Relaxed surfaces of ScNiAl (Pnma)

Miller indices refer to the conventional cell with roughly a = 6.2 Å, b = 4.1 Å, c = 7.3 Å. A slab's termination, or an adsorbate's site, needn't be the most stable one. Unless it was free, the lattice is the bulk crystal's, which may come from another functional.

A (101) slab (12 Al, 12 Ni and 12 Sc atoms), relaxed in r2SCAN:
36
Lattice="4.1224 0 0 0 9.6376 0 0 0 27.8407" pbc="T T F"
Ni 1.031 7.274 7.645
Sc 3.092 9.196 7.561
Sc 1.031 4.666 7.808
Al 3.092 2.421 8.123
Ni 1.031 1.065 8.454
Al 3.092 6.589 8.672
Ni 3.092 4.329 9.564
Al 1.031 8.544 9.598
Al 1.031 2.94 10.087
Sc 3.092 0.83 10.539
Sc 1.031 5.883 10.805
Ni 3.092 7.849 10.806
Ni 1.031 1.723 12.247
Sc 3.092 3.674 12.221
Sc 1.031 8.742 12.558
Al 3.092 6.588 12.914
Ni 1.031 5.233 13.349
Al 3.092 1.095 13.513
Al 1.031 2.982 14.327
Ni 3.092 8.481 14.492
Al 1.031 7.126 14.927
Sc 3.092 4.972 15.283
Sc 1.031 0.402 15.619
Ni 3.092 2.354 15.594
Ni 1.031 5.865 17.035
Sc 3.092 7.832 17.035
Sc 1.031 3.246 17.302
Al 3.092 1.136 17.753
Al 3.092 5.17 18.243
Ni 1.031 9.385 18.277
Al 1.031 7.125 19.169
Ni 3.092 3.011 19.387
Al 1.031 1.655 19.717
Sc 3.092 9.048 20.033
Ni 3.092 6.441 20.196
Sc 1.031 4.518 20.28

A (210) slab (20 Al, 20 Ni and 20 Sc atoms), relaxed in r2SCAN:
60
Lattice="7.3209 0 0 0 10.3568 0 0 0 26.2518" pbc="T T F"
Sc 2.362 2.683 7.744
Sc 1.298 7.861 7.744
Ni 0.951 0.336 7.771
Ni 2.71 5.514 7.771
Al 0.4 4.962 8.036
Al 3.261 10.14 8.036
Al 6.78 2.267 8.136
Al 4.202 7.445 8.136
Sc 4.961 4.593 8.673
Sc 6.02 9.771 8.673
Ni 4.483 1.782 8.822
Ni 6.498 6.96 8.822
Ni 0.896 3.487 9.918
Ni 2.764 8.665 9.918
Sc 1.283 0.739 10.155
Sc 2.377 5.917 10.155
Al 3.216 3.032 10.537
Al 0.444 8.21 10.537
Al 4.089 0.292 10.734
Al 6.892 5.471 10.734
Sc 5.999 2.588 11.072
Sc 4.983 7.766 11.072
Ni 4.554 4.997 11.331
Ni 6.427 10.176 11.331
Ni 2.778 1.575 12.449
Ni 0.883 6.753 12.449
Sc 1.292 3.98 12.646
Sc 2.368 9.158 12.646
Al 0.431 1.115 13.022
Al 3.23 6.294 13.022
Al 4.091 3.551 13.229
Al 6.89 8.73 13.229
Sc 4.953 0.687 13.606
Sc 6.029 5.865 13.606
Ni 6.438 3.092 13.803
Ni 4.543 8.27 13.803
Ni 2.767 4.848 14.92
Ni 0.894 10.026 14.92
Sc 2.338 2.079 15.18
Sc 1.322 7.258 15.18
Al 0.429 4.374 15.518
Al 3.231 9.553 15.518
Al 6.877 1.635 15.715
Al 4.105 6.814 15.715
Sc 4.944 3.928 16.096
Sc 6.038 9.106 16.096
Ni 4.557 1.18 16.334
Ni 6.425 6.358 16.334
Ni 0.823 2.885 17.429
Ni 2.838 8.063 17.429
Sc 1.301 0.074 17.578
Sc 2.36 5.252 17.578
Al 3.119 2.4 18.116
Al 0.541 7.578 18.116
Al 6.921 4.883 18.216
Al 4.06 10.062 18.216
Sc 6.023 1.984 18.508
Ni 4.611 4.331 18.481
Sc 4.959 7.162 18.508
Ni 6.37 9.509 18.481

A (001) slab (8 Al, 8 Ni and 8 Sc atoms), relaxed in r2SCAN:
24
Lattice="4.1224 0 0 0 6.268 0 0 0 28.4731" pbc="T T F"
Sc 3.092 5.974 7.605
Ni 1.031 1.487 7.994
Al 1.031 3.975 8.311
Al 3.092 2.277 9.024
Ni 3.092 4.579 9.69
Sc 1.031 0.179 10.042
Sc 1.031 3.361 11.126
Ni 3.092 1.565 11.487
Al 3.092 5.427 11.988
Al 1.031 0.95 12.829
Ni 1.031 4.846 13.316
Sc 3.092 2.99 13.682
Sc 3.092 6.124 14.791
Ni 1.031 1.712 15.157
Al 1.031 4.084 15.645
Al 3.092 2.293 16.485
Ni 3.092 4.699 16.986
Sc 1.031 0.227 17.347
Sc 1.031 3.313 18.431
Ni 3.092 1.445 18.783
Al 3.092 5.411 19.449
Al 1.031 0.841 20.162
Ni 1.031 4.621 20.479
Sc 3.092 2.84 20.868

A (100) slab (8 Al, 8 Ni and 8 Sc atoms), relaxed in r2SCAN with the first 10 atoms held:
24
Lattice="4.1224 0 0 0 7.3209 0 0 0 26.7323" pbc="T T F"
Sc 1.031 4.956 10.982
Al 1.031 0.433 11.685
Ni 3.092 6.432 12.271
Ni 1.031 2.771 12.428
Al 3.092 4.093 13.014
Sc 3.092 1.296 13.718
Sc 1.031 6.025 14.115
Al 1.031 3.227 14.819
Ni 3.092 4.55 15.405
Ni 1.031 0.889 15.562
Sc 3.092 1.439 7.709
Sc 1.031 5.767 7.923
Al 1.031 3.082 8.785
Ni 3.092 4.353 8.979
Ni 1.031 0.663 9.138
Al 3.092 6.739 9.807
Sc 3.092 2.237 10.676
Al 3.092 6.91 16.123
Sc 3.092 2.403 16.843
Sc 1.031 5.12 17.216
Al 1.031 0.546 18.04
Ni 1.031 2.975 18.522
Ni 3.092 6.605 18.472
Al 3.092 4.25 19.081

A (112) slab (20 Al, 20 Ni and 20 Sc atoms), relaxed in r2SCAN:
60
Lattice="7.5021 0 0 -2.9716 10.0522 0 0 0 26.3166" pbc="T T F"
Al 1.674 6.948 7.518
Ni -0.02 5.177 7.723
Sc 4.772 4.406 7.832
Ni 2.635 2.586 7.852
Sc 3.667 9.175 8.007
Al 2.124 0.219 8.086
Al 4.663 1.329 8.104
Sc -0.008 2.487 8.317
Sc -1.156 7.275 8.487
Ni 3.683 6.594 8.738
Ni 1.116 9.018 8.722
Al 2.028 4.644 8.862
Ni 0.407 0.293 9.928
Ni 5.317 2.861 10.039
Al -0.599 4.777 9.981
Sc 2.648 2.097 10.287
Sc 1.475 6.951 10.51
Al 4.324 8.003 10.613
Al -0.534 9.139 10.653
Sc 5.273 0.108 10.814
Sc 4.093 5.007 10.99
Al -0.177 2.275 11.325
Ni 1.398 4.232 11.27
Ni -1.189 6.778 11.253
Al 4.684 2.42 12.453
Ni 2.727 8.009 12.55
Ni 3.095 0.492 12.59
Sc -2.562 9.778 12.801
Sc -0.755 4.585 12.986
Al 2.072 5.643 13.138
Al 4.724 6.769 13.179
Sc 0.049 7.827 13.331
Sc 1.855 2.634 13.516
Ni 6.672 1.869 13.727
Ni 4.069 4.403 13.767
Al 2.112 9.993 13.864
Al 2.442 0.085 14.991
Ni -2.104 8.181 15.046
Ni 0.482 5.634 15.063
Sc 2.703 7.405 15.327
Sc 4.494 2.252 15.503
Al -0.172 3.273 15.664
Al 2.471 4.409 15.704
Sc 5.32 5.461 15.807
Sc 7.119 0.264 16.029
Al -0.108 7.636 16.336
Ni 1.479 9.551 16.277
Ni 1.858 2.067 16.389
Al 4.768 7.769 17.454
Ni 5.68 3.394 17.595
Ni 3.112 5.818 17.578
Sc 0.45 5.138 17.83
Sc -0.698 9.926 17.999
Al 5.104 1.031 18.213
Al 0.141 2.142 18.231
Sc 3.129 3.238 18.309
Sc 2.023 8.006 18.484
Ni 4.16 9.827 18.465
Ni -0.687 7.236 18.593
Al 5.122 5.464 18.798

A (201) slab (16 Al, 16 Ni and 16 Sc atoms), relaxed in r2SCAN:
48
Lattice="4.1224 0 0 0 15.9271 0 0 0 25.5802" pbc="T T F"
Al 3.092 3.455 7.477
Ni 1.031 2.17 7.552
Sc 1.031 5.64 7.829
Al 1.031 15.692 7.811
Sc 1.031 12.849 8.168
Ni 1.031 8.175 8.341
Ni 3.092 14.489 8.709
Sc 3.092 9.99 8.875
Sc 3.092 1.211 9.198
Al 3.092 7.209 9.178
Ni 3.092 4.82 9.46
Al 1.031 3.365 9.572
Ni 1.031 11.192 10.107
Al 3.092 12.588 10.261
Al 1.031 8.763 10.612
Sc 1.031 14.78 10.594
Ni 1.031 1.414 11.098
Sc 1.031 5.902 11.052
Ni 3.092 7.765 11.578
Sc 3.092 3.34 11.738
Al 3.092 0.462 12.12
Sc 3.092 10.33 12.077
Al 1.031 12.442 12.294
Ni 3.092 13.905 12.329
Ni 1.031 4.489 13.252
Al 3.092 5.952 13.286
Al 1.031 2.005 13.461
Sc 1.031 8.064 13.503
Sc 1.031 15.054 13.843
Ni 1.031 10.628 14.002
Ni 3.092 1.053 14.482
Sc 3.092 12.491 14.528
Sc 3.092 3.613 14.986
Al 3.092 9.631 14.968
Al 1.031 5.805 15.319
Ni 3.092 7.202 15.473
Al 3.092 15.028 16.008
Ni 1.031 13.573 16.121
Sc 1.031 1.256 16.382
Al 1.031 11.185 16.402
Sc 1.031 8.403 16.705
Ni 1.031 3.904 16.871
Ni 3.092 10.218 17.24
Sc 3.092 5.545 17.412
Al 3.092 2.702 17.77
Sc 3.092 12.754 17.751
Ni 3.092 0.296 18.028
Al 1.031 14.939 18.103
